Relaxed structures from a DFT study of Al(Me-amd)(CH3) adsorbed on Al/Ir-terminated IrAl(110)

They can include metastable forms and reference structures, such as a clean host or a free molecule. Learned potentials proposed many of the starting structures, and made any amorphous part.

A slab (Al33C5H12Ir32N2), relaxed in rev-vdW-DF2 with the first 32 atoms held:
84
Lattice="10.4141 0 0 -3.4714 9.8185 0 0 0 25" pbc="T T F"
Ir 0.868 1.227 6
Al 3.471 1.227 6
Ir 6.075 1.227 6
Al 8.678 1.227 6
Al 0 3.682 6
Ir 2.603 3.682 6
Al 5.207 3.682 6
Ir 7.81 3.682 6
Ir -0.868 6.136 6
Al 1.736 6.136 6
Ir 4.339 6.136 6
Al 6.943 6.136 6
Al -1.736 8.591 6
Ir 0.868 8.591 6
Al 3.471 8.591 6
Ir 6.075 8.591 6
Al 0 0 8.126
Ir 2.603 0 8.126
Al 5.207 0 8.126
Ir 7.81 0 8.126
Ir -0.868 2.455 8.126
Al 1.736 2.455 8.126
Ir 4.339 2.455 8.126
Al 6.943 2.455 8.126
Al -1.736 4.909 8.126
Ir 0.868 4.909 8.126
Al 3.471 4.909 8.126
Ir 6.075 4.909 8.126
Ir -2.603 7.364 8.126
Al 0 7.364 8.126
Ir 2.603 7.364 8.126
Al 5.207 7.364 8.126
Ir 0.844 1.247 10.197
Al 3.453 1.216 10.239
Ir 6.079 1.23 10.218
Ir 2.595 3.691 10.192
Ir 7.788 3.686 10.232
Ir -0.866 6.141 10.195
Ir 4.38 6.107 10.225
Ir 0.871 8.586 10.193
Ir 6.064 8.597 10.199
Al 8.666 1.233 10.308
Al 0.003 3.699 10.259
Al 5.206 3.677 10.318
Al 1.745 6.139 10.274
Al 6.946 6.132 10.298
Al -1.731 8.606 10.255
Al 3.469 8.585 10.266
Ir 2.604 0.013 12.272
Ir 4.228 2.408 12.254
Ir 9.523 2.482 12.335
Ir 0.867 4.917 12.281
Ir -2.568 7.401 12.262
Ir 2.609 7.371 12.276
Al 0.028 0.011 12.448
Ir 7.809 0.027 12.355
Al -1.714 4.915 12.428
Ir 6.031 4.962 12.439
Al 3.44 4.899 12.485
Al 0.016 7.39 12.525
Al 5.198 7.431 12.453
Al 1.731 9.796 12.48
Al 1.662 2.435 12.575
Al 6.793 2.463 12.61
Al 8.58 1.427 14.375
N 6.494 4.828 14.552
N 6.844 2.499 14.658
H 7.213 6.801 14.78
H 6.002 0.59 15.032
H 5.476 6.578 15.092
C 6.847 3.776 15.241
C 6.469 6.127 15.242
H 4.863 1.946 15.265
C 5.903 1.617 15.415
H 10.079 0.086 15.951
C 9.292 0.839 16.121
H 6.659 6.052 16.318
H 6.136 1.599 16.491
H 9.754 1.666 16.684
C 7.292 3.864 16.685
H 8.524 0.374 16.761
H 8.113 4.589 16.785
H 7.662 2.891 17.023
H 6.481 4.181 17.358

A slab (Al33C5H12Ir32N2), relaxed in rev-vdW-DF2 with the first 32 atoms held:
84
Lattice="10.4141 0 0 -3.4714 9.8185 0 0 0 25" pbc="T T F"
Ir 0.868 1.227 6
Al 3.471 1.227 6
Ir 6.075 1.227 6
Al 8.678 1.227 6
Al 0 3.682 6
Ir 2.603 3.682 6
Al 5.207 3.682 6
Ir 7.81 3.682 6
Ir -0.868 6.136 6
Al 1.736 6.136 6
Ir 4.339 6.136 6
Al 6.943 6.136 6
Al -1.736 8.591 6
Ir 0.868 8.591 6
Al 3.471 8.591 6
Ir 6.075 8.591 6
Al 0 0 8.126
Ir 2.603 0 8.126
Al 5.207 0 8.126
Ir 7.81 0 8.126
Ir -0.868 2.455 8.126
Al 1.736 2.455 8.126
Ir 4.339 2.455 8.126
Al 6.943 2.455 8.126
Al -1.736 4.909 8.126
Ir 0.868 4.909 8.126
Al 3.471 4.909 8.126
Ir 6.075 4.909 8.126
Ir -2.603 7.364 8.126
Al 0 7.364 8.126
Ir 2.603 7.364 8.126
Al 5.207 7.364 8.126
Ir 0.897 1.207 10.194
Ir 6.066 1.229 10.214
Ir 2.602 3.68 10.191
Al 5.209 3.699 10.248
Ir 7.813 3.68 10.192
Ir -0.872 6.144 10.214
Ir 4.324 6.147 10.183
Al 6.927 6.129 10.248
Ir 0.865 8.593 10.247
Ir 6.076 8.593 10.191
Al 3.472 1.216 10.311
Al 8.689 1.231 10.258
Al 0 3.671 10.258
Al 1.722 6.128 10.276
Al -1.724 8.594 10.311
Al 3.475 8.607 10.276
Ir 7.834 0.031 12.266
Ir -0.86 2.449 12.267
Ir 4.351 2.533 12.255
Ir 0.846 4.877 12.266
Ir 6.067 4.915 12.265
Ir 7.74 7.327 12.255
Ir 2.609 7.36 12.302
Ir 2.571 0.024 12.402
Al 1.736 2.456 12.481
Al 6.966 2.484 12.501
Al 8.658 4.877 12.5
Al 3.466 4.954 12.523
Al 5.163 7.354 12.523
Al 6.942 9.817 12.481
Al 5.246 0.056 12.62
Al -0.04 7.309 12.621
C -0.136 9.301 14.395
N -0.021 7.794 14.522
N 1.324 9.695 14.521
Al 1.937 7.835 14.669
H 4.705 1.934 15.107
H -1.993 7.196 15.105
C 5.162 0.975 15.419
H 6.255 1.106 15.368
H 2.448 1.198 15.373
H -0.697 6.008 15.367
C -0.937 7.083 15.418
H -2.049 9.57 15.372
C 2.457 0.105 15.466
C 2.804 7.222 16.322
H 2.828 6.122 16.368
H 3.849 7.569 16.369
H 4.889 0.769 16.466
H -0.835 7.408 16.466
H -0.65 9.664 16.478
H 2.286 7.587 17.224

A slab (Al33C5H12Ir32N2), relaxed in rev-vdW-DF2 with the first 32 atoms held:
84
Lattice="10.4141 0 0 -3.4714 9.8185 0 0 0 25" pbc="T T F"
Ir 0.868 1.227 6
Al 3.471 1.227 6
Ir 6.075 1.227 6
Al 8.678 1.227 6
Al 0 3.682 6
Ir 2.603 3.682 6
Al 5.207 3.682 6
Ir 7.81 3.682 6
Ir -0.868 6.136 6
Al 1.736 6.136 6
Ir 4.339 6.136 6
Al 6.943 6.136 6
Al -1.736 8.591 6
Ir 0.868 8.591 6
Al 3.471 8.591 6
Ir 6.075 8.591 6
Al 0 0 8.126
Ir 2.603 0 8.126
Al 5.207 0 8.126
Ir 7.81 0 8.126
Ir -0.868 2.455 8.126
Al 1.736 2.455 8.126
Ir 4.339 2.455 8.126
Al 6.943 2.455 8.126
Al -1.736 4.909 8.126
Ir 0.868 4.909 8.126
Al 3.471 4.909 8.126
Ir 6.075 4.909 8.126
Ir -2.603 7.364 8.126
Al 0 7.364 8.126
Ir 2.603 7.364 8.126
Al 5.207 7.364 8.126
Ir 0.848 1.24 10.201
Ir 6.072 1.224 10.202
Ir 2.604 3.682 10.201
Ir 7.83 3.672 10.2
Ir -0.869 6.136 10.2
Ir 4.34 6.137 10.194
Ir 0.869 8.594 10.196
Ir 6.073 8.59 10.2
Al 3.465 1.228 10.276
Al 8.669 1.214 10.278
Al -0.001 3.699 10.291
Al 5.212 3.682 10.27
Al 1.738 6.142 10.272
Al 6.954 6.129 10.278
Al -1.738 8.596 10.271
Al 3.468 8.586 10.276
Ir 2.601 -0.001 12.275
Ir -0.861 2.451 12.342
Ir 4.343 2.457 12.283
Ir 0.872 4.934 12.281
Ir 6.09 4.903 12.267
Ir -2.594 7.359 12.28
Ir 2.604 7.359 12.286
Ir 4.326 9.8 12.284
Al 0.006 0.005 12.509
Al 1.736 2.449 12.495
Al 6.962 2.472 12.459
Al 3.483 4.912 12.512
Al -0.001 7.372 12.489
Al 5.209 7.353 12.5
Al 1.726 9.81 12.514
Al 8.669 4.915 12.835
Al 9.357 2.781 14.762
N -1.644 4.707 14.985
H 0.019 5.956 15.205
H 5.439 2.486 15.35
H -1.53 6.805 15.421
N 7.507 2.957 15.486
C 7.576 4.267 15.536
C -0.995 5.861 15.624
H 6.529 1.134 15.735
H 6.627 6.179 15.667
C 6.343 2.201 15.917
H 5.538 4.784 15.922
H 1.182 2.442 15.994
C 6.546 5.178 16.111
C 0.136 2.166 16.203
H 0.108 1.068 16.293
H -0.912 5.713 16.713
H 6.153 2.349 16.992
H -0.143 2.591 17.182
H 6.68 5.263 17.204

A slab (Al33C5H12Ir32N2), relaxed in rev-vdW-DF2 with the first 32 atoms held:
84
Lattice="10.4141 0 0 -3.4714 9.8185 0 0 0 25" pbc="T T F"
Ir 0.868 1.227 6
Al 3.471 1.227 6
Ir 6.075 1.227 6
Al 8.678 1.227 6
Al 0 3.682 6
Ir 2.603 3.682 6
Al 5.207 3.682 6
Ir 7.81 3.682 6
Ir -0.868 6.136 6
Al 1.736 6.136 6
Ir 4.339 6.136 6
Al 6.943 6.136 6
Al -1.736 8.591 6
Ir 0.868 8.591 6
Al 3.471 8.591 6
Ir 6.075 8.591 6
Al 0 0 8.126
Ir 2.603 0 8.126
Al 5.207 0 8.126
Ir 7.81 0 8.126
Ir -0.868 2.455 8.126
Al 1.736 2.455 8.126
Ir 4.339 2.455 8.126
Al 6.943 2.455 8.126
Al -1.736 4.909 8.126
Ir 0.868 4.909 8.126
Al 3.471 4.909 8.126
Ir 6.075 4.909 8.126
Ir -2.603 7.364 8.126
Al 0 7.364 8.126
Ir 2.603 7.364 8.126
Al 5.207 7.364 8.126
Ir 0.91 1.198 10.233
Ir 6.074 1.237 10.19
Ir 2.61 3.68 10.19
Ir 7.813 3.677 10.201
Ir 4.339 6.13 10.189
Ir -0.885 6.15 10.211
Al 3.477 8.594 10.249
Ir 6.087 8.574 10.187
Al 3.477 1.235 10.316
Al 8.683 1.226 10.275
Al -0.004 3.684 10.255
Al 5.209 3.684 10.256
Al 1.725 6.143 10.281
Al 6.928 6.111 10.253
Al -1.721 8.593 10.329
Ir 0.823 8.618 10.253
Ir -0.838 2.457 12.274
Ir 4.377 2.511 12.29
Ir 0.855 4.887 12.264
Ir 6.064 4.89 12.27
Ir 7.781 7.343 12.321
Ir 2.638 7.389 12.257
Ir 4.325 9.806 12.27
Al 5.244 0.032 12.394
Al 1.767 2.495 12.43
Al 6.87 9.796 12.402
Al 6.983 2.453 12.527
Al -1.733 4.914 12.517
Al 3.459 4.94 12.514
Al 5.216 7.36 12.534
Ir -0.842 9.813 12.515
Al 0.048 7.261 12.725
N -0.128 7.798 14.617
C -0.119 9.267 14.557
N -1.452 9.72 14.622
Al -2.136 7.83 14.652
H 4.406 1.255 15.123
H 1.954 9.616 15.091
H 0.62 1.363 15.169
H 2.307 1.944 15.204
C 4.421 0.178 15.334
C 1.655 1.079 15.409
H 1.754 7.322 15.518
H 0.514 6.057 15.564
C 0.676 7.142 15.66
H 4.259 0.02 16.416
C 7.472 7.366 16.382
H 6.447 7.765 16.449
H 1.716 0.83 16.483
H 7.398 6.272 16.494
H 0.379 7.454 16.675
H -2.373 7.756 17.242

A slab (Al33C5H12Ir32N2), relaxed in rev-vdW-DF2 with the first 32 atoms held:
84
Lattice="10.4141 0 0 -3.4714 9.8185 0 0 0 25" pbc="T T F"
Ir 0.868 1.227 6
Al 3.471 1.227 6
Ir 6.075 1.227 6
Al 8.678 1.227 6
Al 0 3.682 6
Ir 2.603 3.682 6
Al 5.207 3.682 6
Ir 7.81 3.682 6
Ir -0.868 6.136 6
Al 1.736 6.136 6
Ir 4.339 6.136 6
Al 6.943 6.136 6
Al -1.736 8.591 6
Ir 0.868 8.591 6
Al 3.471 8.591 6
Ir 6.075 8.591 6
Al 0 0 8.126
Ir 2.603 0 8.126
Al 5.207 0 8.126
Ir 7.81 0 8.126
Ir -0.868 2.455 8.126
Al 1.736 2.455 8.126
Ir 4.339 2.455 8.126
Al 6.943 2.455 8.126
Al -1.736 4.909 8.126
Ir 0.868 4.909 8.126
Al 3.471 4.909 8.126
Ir 6.075 4.909 8.126
Ir -2.603 7.364 8.126
Al 0 7.364 8.126
Ir 2.603 7.364 8.126
Al 5.207 7.364 8.126
Ir 0.861 1.229 10.192
Ir 6.073 1.229 10.2
Ir 2.571 3.703 10.218
Ir 7.813 3.677 10.19
Ir -0.839 6.114 10.22
Ir 4.324 6.153 10.198
Ir 0.889 8.582 10.2
Ir 6.075 8.591 10.201
Al 3.471 1.224 10.264
Al 8.674 1.223 10.265
Al -0.007 3.673 10.317
Al 5.205 3.683 10.279
Al 1.732 6.132 10.318
Al 6.94 6.138 10.264
Al -1.734 8.591 10.281
Al 3.482 8.607 10.281
Ir 2.606 0.021 12.277
Ir 7.818 0.018 12.285
Ir 4.316 2.443 12.278
Ir 9.506 2.407 12.294
Ir 6.085 4.925 12.272
Ir 7.801 7.346 12.281
Al 1.708 2.429 12.441
Ir 0.859 4.91 12.438
Al 3.525 4.915 12.438
Al 8.652 4.877 12.444
Al -0.02 7.425 12.434
Ir 2.593 7.357 12.368
Al 6.909 2.46 12.529
Al 5.191 7.367 12.529
Al -3.462 9.795 12.533
Al 1.739 9.815 12.534
N 0.948 5.125 14.735
Al 2.226 6.692 14.692
H -1.001 5.838 15.056
H -0.856 4.069 15.221
C 1.958 4.334 15.288
N 3.092 4.994 15.322
C -0.351 5.029 15.42
H 0.803 2.529 15.451
H 4.511 3.418 15.463
H 5.169 5.064 15.507
H 2.573 2.304 15.573
C 1.734 2.966 15.837
C 4.331 4.438 15.84
H 1.095 8.537 16.08
C 1.949 7.861 16.254
H 2.833 8.498 16.421
H -0.224 5.155 16.509
H 1.676 3.008 16.938
H 4.31 4.421 16.943
H 1.755 7.297 17.182
